Relaxed structures from a DFT study of SiH4 adsorbed on bare Cu(111)

They can include metastable forms and reference structures, such as a clean host or a free molecule. Learned potentials proposed many of the starting structures, and made any amorphous part.

A slab (Cu64H4Si), relaxed in r2SCAN+rVV10 with the first 32 atoms held:
69
Lattice="10.07 0 0 -5.035 8.7209 0 0 0 23" pbc="T T F"
Cu 0 1.454 5
Cu 2.518 1.454 5
Cu 5.035 1.454 5
Cu 7.553 1.454 5
Cu -1.259 3.634 5
Cu 1.259 3.634 5
Cu 3.776 3.634 5
Cu 6.294 3.634 5
Cu -2.518 5.814 5
Cu 0 5.814 5
Cu 2.518 5.814 5
Cu 5.035 5.814 5
Cu -3.776 7.994 5
Cu -1.259 7.994 5
Cu 1.259 7.994 5
Cu 3.776 7.994 5
Cu 1.259 0.727 7.056
Cu 3.776 0.727 7.056
Cu 6.294 0.727 7.056
Cu 8.811 0.727 7.056
Cu 0 2.907 7.056
Cu 2.518 2.907 7.056
Cu 5.035 2.907 7.056
Cu 7.553 2.907 7.056
Cu -1.259 5.087 7.056
Cu 1.259 5.087 7.056
Cu 3.776 5.087 7.056
Cu 6.294 5.087 7.056
Cu -2.518 7.267 7.056
Cu 0 7.267 7.056
Cu 2.518 7.267 7.056
Cu 5.035 7.267 7.056
Cu 2.489 0.019 9.097
Cu 4.997 0.029 9.101
Cu 7.513 0.02 9.091
Cu 10.034 0.02 9.098
Cu 1.224 2.203 9.092
Cu 3.75 2.208 9.131
Cu 6.246 2.208 9.127
Cu 8.774 2.204 9.091
Cu -0.037 4.386 9.081
Cu 2.492 4.375 9.111
Cu 4.998 4.37 9.131
Cu 7.508 4.379 9.101
Cu -1.294 6.561 9.086
Cu 1.218 6.56 9.081
Cu 3.74 6.559 9.092
Cu 6.263 6.555 9.097
Cu -0.05 1.478 11.134
Cu 2.426 1.46 11.106
Cu 7.54 1.46 11.11
Cu -1.278 3.661 11.113
Cu 1.186 3.661 11.117
Cu -0.049 5.842 11.116
Cu -2.556 5.858 11.116
Cu 2.457 5.863 11.117
Cu 4.983 5.889 11.106
Cu -3.827 8.024 11.129
Cu -1.316 8.006 11.115
Cu 1.225 7.997 11.113
Cu 3.73 8.025 11.134
Cu 4.993 1.426 11.185
Cu 3.667 3.697 11.204
Cu 6.297 3.683 11.186
H 4.71 1.262 12.778
H 6.298 4.01 12.778
Si 5.101 2.868 13.009
H 3.749 3.649 12.987
H 5.368 2.714 14.463

A slab (Cu64H4Si), relaxed in r2SCAN+rVV10 with the first 32 atoms held:
69
Lattice="10.07 0 0 -5.035 8.7209 0 0 0 23" pbc="T T F"
Cu 0 1.454 5
Cu 2.518 1.454 5
Cu 5.035 1.454 5
Cu 7.553 1.454 5
Cu -1.259 3.634 5
Cu 1.259 3.634 5
Cu 3.776 3.634 5
Cu 6.294 3.634 5
Cu -2.518 5.814 5
Cu 0 5.814 5
Cu 2.518 5.814 5
Cu 5.035 5.814 5
Cu -3.776 7.994 5
Cu -1.259 7.994 5
Cu 1.259 7.994 5
Cu 3.776 7.994 5
Cu 1.259 0.727 7.056
Cu 3.776 0.727 7.056
Cu 6.294 0.727 7.056
Cu 8.811 0.727 7.056
Cu 0 2.907 7.056
Cu 2.518 2.907 7.056
Cu 5.035 2.907 7.056
Cu 7.553 2.907 7.056
Cu -1.259 5.087 7.056
Cu 1.259 5.087 7.056
Cu 3.776 5.087 7.056
Cu 6.294 5.087 7.056
Cu -2.518 7.267 7.056
Cu 0 7.267 7.056
Cu 2.518 7.267 7.056
Cu 5.035 7.267 7.056
Cu 2.479 0.018 9.089
Cu 5.002 0.018 9.094
Cu 7.518 0.02 9.083
Cu 10.029 0.019 9.081
Cu 1.219 2.199 9.088
Cu 3.739 2.201 9.098
Cu 6.262 2.199 9.094
Cu 8.772 2.211 9.105
Cu -0.047 4.388 9.126
Cu 2.481 4.386 9.089
Cu 5 4.384 9.089
Cu 7.525 4.388 9.131
Cu -1.296 6.551 9.131
Cu 1.212 6.559 9.105
Cu 3.739 6.567 9.081
Cu 6.267 6.556 9.11
Cu -0.041 1.463 11.114
Cu 2.469 1.484 11.131
Cu 4.981 1.485 11.13
Cu 7.489 1.466 11.113
Cu 1.249 3.639 11.097
Cu 6.199 3.64 11.102
Cu 3.725 3.66 11.132
Cu 2.488 5.844 11.114
Cu 4.959 5.842 11.115
Cu -3.839 8.046 11.115
Cu 1.216 8.042 11.113
Cu 3.724 8.024 11.117
Cu -1.312 8.073 11.102
Cu -1.31 3.61 11.192
Cu -2.619 5.873 11.2
Cu -0.006 5.87 11.192
H -1.349 3.502 12.853
H -2.657 5.893 12.893
H 0.068 5.957 12.852
Si -1.285 5.102 13.042
H -1.239 5.076 14.53

A slab (Cu64H4Si), relaxed in rev-vdW-DF2 with the first 32 atoms held:
69
Lattice="10.204 0 0 -5.102 8.8369 0 0 0 23.3059" pbc="T T F"
Cu 0 1.473 5.066
Cu 2.551 1.473 5.066
Cu 5.102 1.473 5.066
Cu 7.653 1.473 5.066
Cu -1.276 3.682 5.066
Cu 1.276 3.682 5.066
Cu 3.826 3.682 5.066
Cu 6.378 3.682 5.066
Cu -2.551 5.891 5.066
Cu 0 5.891 5.066
Cu 2.551 5.891 5.066
Cu 5.102 5.891 5.066
Cu -3.826 8.1 5.066
Cu -1.276 8.1 5.066
Cu 1.276 8.1 5.066
Cu 3.826 8.1 5.066
Cu 1.276 0.737 7.15
Cu 3.826 0.737 7.15
Cu 6.378 0.737 7.15
Cu 8.928 0.737 7.15
Cu 0 2.946 7.15
Cu 2.551 2.946 7.15
Cu 5.102 2.946 7.15
Cu 7.653 2.946 7.15
Cu -1.276 5.155 7.15
Cu 1.276 5.155 7.15
Cu 3.826 5.155 7.15
Cu 6.378 5.155 7.15
Cu -2.551 7.364 7.15
Cu 0 7.364 7.15
Cu 2.552 7.364 7.15
Cu 5.102 7.364 7.15
Cu 2.514 0.018 9.205
Cu 5.066 0.017 9.214
Cu 7.62 0.019 9.209
Cu 10.169 0.018 9.204
Cu 1.237 2.244 9.229
Cu 3.79 2.228 9.215
Cu 6.343 2.231 9.216
Cu 8.895 2.226 9.207
Cu 2.504 4.432 9.227
Cu 5.067 4.442 9.207
Cu 7.619 4.442 9.207
Cu -1.299 6.639 9.231
Cu 1.227 6.642 9.228
Cu 3.793 6.65 9.202
Cu 6.341 6.651 9.204
Cu -0.026 4.446 9.257
Cu -1.363 3.688 11.247
Cu 2.537 5.937 11.247
Cu -0.063 1.476 11.255
Cu 2.509 1.488 11.268
Cu 5.059 1.502 11.278
Cu 7.603 1.498 11.278
Cu 3.808 3.706 11.259
Cu 6.326 3.708 11.277
Cu -2.629 5.917 11.257
Cu 5.054 5.92 11.271
Cu -3.878 8.126 11.268
Cu -1.326 8.143 11.269
Cu 3.779 8.129 11.272
Cu 1.239 8.156 11.259
Cu 1.237 3.693 11.356
Cu -0.057 5.939 11.361
H 1.37 3.416 12.963
H -0.216 6.186 12.971
Si 0.58 4.802 13.41
H -0.482 4.19 14.262
H 1.636 5.406 14.276

A slab (Cu64H4Si), relaxed in vdW-DF2 with the first 32 atoms held:
69
Lattice="10.6168 0 0 -5.3084 9.1944 0 0 0 24.2489" pbc="T T F"
Cu 0 1.533 5.271
Cu 2.655 1.533 5.271
Cu 5.308 1.533 5.271
Cu 7.963 1.533 5.271
Cu -1.327 3.831 5.271
Cu 1.327 3.831 5.271
Cu 3.981 3.831 5.271
Cu 6.636 3.831 5.271
Cu -2.655 6.13 5.271
Cu 0 6.13 5.271
Cu 2.655 6.13 5.271
Cu 5.308 6.13 5.271
Cu -3.981 8.428 5.271
Cu -1.327 8.428 5.271
Cu 1.327 8.428 5.271
Cu 3.981 8.428 5.271
Cu 1.327 0.766 7.439
Cu 3.981 0.766 7.439
Cu 6.636 0.766 7.439
Cu 9.289 0.766 7.439
Cu 0 3.065 7.439
Cu 2.655 3.065 7.439
Cu 5.308 3.065 7.439
Cu 7.963 3.065 7.439
Cu -1.327 5.363 7.439
Cu 1.327 5.363 7.439
Cu 3.981 5.363 7.439
Cu 6.636 5.363 7.439
Cu -2.655 7.662 7.439
Cu 0 7.662 7.439
Cu 2.655 7.662 7.439
Cu 5.308 7.662 7.439
Cu 2.631 0.013 9.588
Cu 5.285 0.013 9.587
Cu 7.94 0.013 9.588
Cu 10.594 0.013 9.588
Cu 1.304 2.31 9.587
Cu 3.959 2.311 9.588
Cu 6.613 2.312 9.589
Cu 9.267 2.311 9.588
Cu -0.023 4.61 9.588
Cu 2.632 4.61 9.588
Cu 5.286 4.611 9.588
Cu 7.939 4.61 9.588
Cu -1.351 6.91 9.587
Cu 1.304 6.909 9.588
Cu 3.96 6.91 9.588
Cu 6.613 6.909 9.588
Cu -0.023 1.545 11.742
Cu 2.632 1.545 11.742
Cu 5.286 1.545 11.743
Cu 7.94 1.545 11.743
Cu -1.351 3.843 11.739
Cu 1.304 3.841 11.737
Cu 3.96 3.843 11.739
Cu 6.613 3.844 11.743
Cu -2.678 6.143 11.742
Cu -0.025 6.144 11.737
Cu 2.633 6.143 11.738
Cu 5.286 6.142 11.742
Cu -4.004 8.441 11.742
Cu -1.35 8.442 11.742
Cu 1.304 8.443 11.739
Cu 3.959 8.442 11.742
H 1.267 3.967 14.972
H 0.059 6.057 14.971
H 2.473 6.058 14.999
Si 1.261 5.358 15.481
H 1.244 5.348 16.961

A slab (Cu64H4Si), relaxed in RPBE with the first 32 atoms held:
69
Lattice="10.3882 0 0 -5.1941 8.9965 0 0 0 23.7268" pbc="T T F"
Cu 0 1.5 5.158
Cu 2.598 1.5 5.158
Cu 5.194 1.5 5.158
Cu 7.792 1.5 5.158
Cu -1.299 3.749 5.158
Cu 1.299 3.749 5.158
Cu 3.895 3.749 5.158
Cu 6.493 3.749 5.158
Cu -2.598 5.998 5.158
Cu 0 5.998 5.158
Cu 2.598 5.998 5.158
Cu 5.194 5.998 5.158
Cu -3.895 8.247 5.158
Cu -1.299 8.247 5.158
Cu 1.299 8.247 5.158
Cu 3.895 8.247 5.158
Cu 1.299 0.75 7.279
Cu 3.895 0.75 7.279
Cu 6.493 0.75 7.279
Cu 9.089 0.75 7.279
Cu 0 2.999 7.279
Cu 2.598 2.999 7.279
Cu 5.194 2.999 7.279
Cu 7.792 2.999 7.279
Cu -1.299 5.248 7.279
Cu 1.299 5.248 7.279
Cu 3.895 5.248 7.279
Cu 6.493 5.248 7.279
Cu -2.598 7.497 7.279
Cu 0 7.497 7.279
Cu 2.598 7.497 7.279
Cu 5.194 7.497 7.279
Cu 2.559 0.018 9.368
Cu 5.157 0.017 9.376
Cu 7.757 0.019 9.371
Cu 10.353 0.019 9.366
Cu 1.258 2.288 9.399
Cu 3.858 2.268 9.377
Cu 6.457 2.27 9.378
Cu 9.056 2.266 9.37
Cu -0.026 4.527 9.428
Cu 2.546 4.511 9.396
Cu 5.157 4.522 9.369
Cu 7.756 4.521 9.369
Cu -1.319 6.757 9.401
Cu 1.247 6.761 9.397
Cu 3.86 6.77 9.364
Cu 6.456 6.771 9.366
Cu -0.065 1.502 11.449
Cu -1.39 3.753 11.442
Cu 2.584 6.045 11.442
Cu 2.554 1.516 11.461
Cu 5.15 1.529 11.471
Cu 7.739 1.523 11.47
Cu 3.877 3.772 11.453
Cu 6.439 3.774 11.469
Cu -2.677 6.023 11.45
Cu 5.146 6.027 11.463
Cu -3.948 8.273 11.46
Cu -1.35 8.289 11.463
Cu 1.26 8.303 11.453
Cu 3.848 8.276 11.464
Cu 1.255 3.766 11.579
Cu -0.055 6.04 11.583
H 1.379 3.52 13.216
H -0.196 6.263 13.221
Si 0.586 4.888 13.668
H -0.478 4.273 14.522
H 1.634 5.489 14.552
